Relaxed surfaces of Li2FeS2O8 (P21/c)

Miller indices refer to the conventional cell with roughly a = 5.1 Å, b = 8.3 Å, c = 9.0 Å, beta = 121.9°. A slab's termination, or an adsorbate's site, needn't be the most stable one. Unless it was free, the lattice is the bulk crystal's, which may come from another functional.

A (011) slab with O added as an adsorbate (4 Fe, 8 Li, 33 O and 8 S atoms), relaxed in r2SCAN+U with the first 15 atoms held:
53
Lattice="5.0029 0 0 0.3108 11.0885 0 0 0 26.6159" pbc="T T F"
O 2.14 1.164 6.049
Li 0.431 1.891 6.818
O 2.768 10.036 7.017
S 2.557 0.388 7.21
O 3.992 0.722 7.563
O 0.115 3.515 7.821
Li 2.329 8.537 7.962
O 1.708 0.844 8.365
O 1.124 6.808 8.722
O 0.471 9.082 8.683
O 3.761 7.351 8.786
Fe 4.987 0.166 9.259
S 0.262 3.565 9.264
S 5.124 7.768 9.255
Fe 2.692 5.682 9.484
O 1.691 3.889 9.619
O 4.87 2.281 9.91
O 4.405 4.606 9.891
O 3.641 10.578 10.272
O 5.129 7.798 10.715
Li 3.074 2.896 10.758
O 1.327 10.659 10.981
S 2.737 10.979 11.396
O 2.511 6.036 11.523
O 2.517 1.336 11.654
Li 4.916 9.46 11.887
Li 0.732 6.788 12.24
O 2.888 3.836 12.499
O 3.125 10.208 12.571
S 2.93 5.275 12.741
O 4.295 5.693 13.14
O 0.681 8.391 13.24
Li 2.528 2.163 13.48
O 1.954 5.682 13.777
O 0.509 3.262 14.432
O 1.334 1.04 14.684
O 3.947 1.421 14.683
S 0.682 8.57 14.702
Fe 0.379 5.298 14.986
S 0.254 1.967 15.149
O 4.745 9.625 15.071
O 2.041 8.927 15.167
O 0.3 7.283 15.358
Fe 3.103 10.809 15.438
O 3.689 4.943 15.86
O 0.265 2.142 16.585
O 1.432 4.905 16.698
Li 2.776 8.645 17.047
S 2.849 5.319 17.061
O 3.018 10.515 17.119
O 2.892 6.742 17.308
Li 5.056 3.669 17.67
O 3.318 4.5 18.17

A (011) slab with O added as an adsorbate (4 Fe, 8 Li, 33 O and 8 S atoms, net moment 4 μB), relaxed in r2SCAN+U with the first 15 atoms held:
53
Lattice="5.0029 0 0 0.3108 11.0885 0 0 0 26.6159" pbc="T T F"
O 2.14 1.164 6.049
Li 0.431 1.891 6.818
O 2.768 10.036 7.017
S 2.557 0.388 7.21
O 3.992 0.722 7.563
O 0.115 3.515 7.821
Li 2.329 8.537 7.962
O 1.708 0.844 8.365
O 1.124 6.808 8.722
O 0.471 9.082 8.683
O 3.761 7.351 8.786
Fe 4.987 0.166 9.259
S 0.262 3.565 9.264
S 5.124 7.768 9.255
Fe 2.692 5.682 9.484
O 1.678 3.915 9.641
O 4.885 2.28 9.918
O 4.373 4.603 9.871
O 3.699 10.553 10.422
Li 3.09 2.948 10.694
O 5.132 7.809 10.715
O 1.353 10.652 11.02
S 2.725 11.035 11.437
O 2.521 6.161 11.452
O 2.496 1.393 11.615
Li 4.91 9.499 11.744
Li 0.727 6.838 12.232
O 2.829 3.948 12.403
S 2.921 5.381 12.667
O 3.088 10.321 12.703
O 4.31 5.738 13.039
O 0.508 8.493 13.229
Li 2.285 2.389 13.312
O 1.979 5.824 13.716
O 0.513 3.068 14.114
O 1.07 0.772 14.198
O 3.763 1.394 14.256
S 0.53 8.579 14.689
S 0.11 1.798 14.771
Fe 0.337 5.157 14.774
Fe 2.942 10.812 14.772
O 1.896 8.984 15.132
O 4.547 9.581 15.181
O 5.158 7.297 15.318
O 3.643 4.528 15.625
Li 3.333 7.95 16.112
O 0.141 1.848 16.208
O 2.545 0.099 16.323
O 1.358 4.598 16.442
S 2.784 4.972 16.784
O 2.855 6.415 16.962
Li 4.925 3.469 17.254
O 3.218 4.213 17.95

A (011) slab with O added as an adsorbate (4 Fe, 8 Li, 33 O and 8 S atoms), relaxed in r2SCAN+U with the first 15 atoms held:
53
Lattice="5.0029 0 0 0.3108 11.0885 0 0 0 26.6159" pbc="T T F"
O 2.14 1.164 6.049
Li 0.431 1.891 6.818
O 2.768 10.036 7.017
S 2.557 0.388 7.21
O 3.992 0.722 7.563
O 0.115 3.515 7.821
Li 2.329 8.537 7.962
O 1.708 0.844 8.365
O 1.124 6.808 8.722
O 0.471 9.082 8.683
O 3.761 7.351 8.786
Fe 4.987 0.166 9.259
S 0.262 3.565 9.264
S 5.124 7.768 9.255
Fe 2.692 5.682 9.484
O 1.691 3.894 9.617
O 4.871 2.288 9.919
O 4.406 4.611 9.888
O 3.684 10.523 10.448
Li 3.088 2.913 10.732
O 5.128 7.804 10.716
O 1.34 10.634 11.04
O 2.512 6.136 11.493
S 2.717 11.004 11.475
O 2.485 1.367 11.641
Li 4.891 9.487 11.81
Li 0.719 6.826 12.245
O 2.819 3.915 12.427
S 2.912 5.347 12.698
O 3.072 10.299 12.732
O 4.302 5.699 13.083
O 0.49 8.439 13.273
Li 2.264 2.334 13.363
O 1.971 5.779 13.753
O 0.498 3.09 14.182
O 1.058 0.798 14.279
O 3.744 1.413 14.351
S 0.538 8.533 14.735
S 0.096 1.809 14.844
Fe 0.33 5.142 14.874
Fe 2.934 10.795 14.913
O 1.916 8.9 15.155
O 4.583 9.543 15.238
O 5.144 7.248 15.367
O 3.62 4.54 15.744
Li 3.347 8.004 16.23
O 0.14 1.885 16.281
O 2.529 0.022 16.513
O 1.338 4.635 16.555
S 2.772 4.998 16.904
O 2.853 6.438 17.075
Li 4.892 3.412 17.392
O 3.198 4.233 18.066

A (011) slab (4 Fe, 8 Li, 32 O and 8 S atoms), relaxed in r2SCAN+U with the first 15 atoms held:
52
Lattice="5.0029 0 0 0.3108 11.0885 0 0 0 26.6159" pbc="T T F"
O 2.14 1.164 6.049
Li 0.431 1.891 6.818
O 2.768 10.036 7.017
S 2.557 0.388 7.21
O 3.992 0.722 7.563
O 0.115 3.515 7.821
Li 2.329 8.537 7.962
O 1.708 0.844 8.365
O 1.124 6.808 8.722
O 0.471 9.082 8.683
O 3.761 7.351 8.786
Fe 4.987 0.166 9.259
S 0.262 3.565 9.264
S 5.124 7.768 9.255
Fe 2.692 5.682 9.484
O 1.694 3.889 9.615
O 4.869 2.293 9.927
O 4.41 4.616 9.886
O 3.634 10.498 10.33
Li 3.071 2.875 10.732
O 5.132 7.796 10.722
O 1.313 10.615 11.029
S 2.715 10.942 11.4
O 2.495 6.098 11.511
O 2.524 1.287 11.668
Li 4.907 9.437 11.828
Li 0.699 6.8 12.281
O 2.772 3.868 12.444
O 3.114 10.145 12.601
S 2.894 5.302 12.712
O 4.296 5.627 13.082
Li 2.228 2.28 13.385
O 0.474 8.439 13.387
O 1.976 5.747 13.782
O 0.889 0.537 14.232
O 0.431 2.861 14.189
O 3.606 1.264 14.499
Fe 2.919 10.56 14.626
S 5.037 1.589 14.852
Fe 0.309 4.989 14.855
S 0.484 8.471 14.854
O 1.848 8.886 15.321
O 5.135 7.158 15.428
O 4.486 9.433 15.384
O 3.584 4.315 15.744
Li 3.28 7.696 16.141
O 0.179 1.642 16.295
O 1.301 4.434 16.551
S 2.737 4.767 16.902
O 2.838 6.207 17.1
Li 4.863 3.265 17.298
O 3.155 3.988 18.06
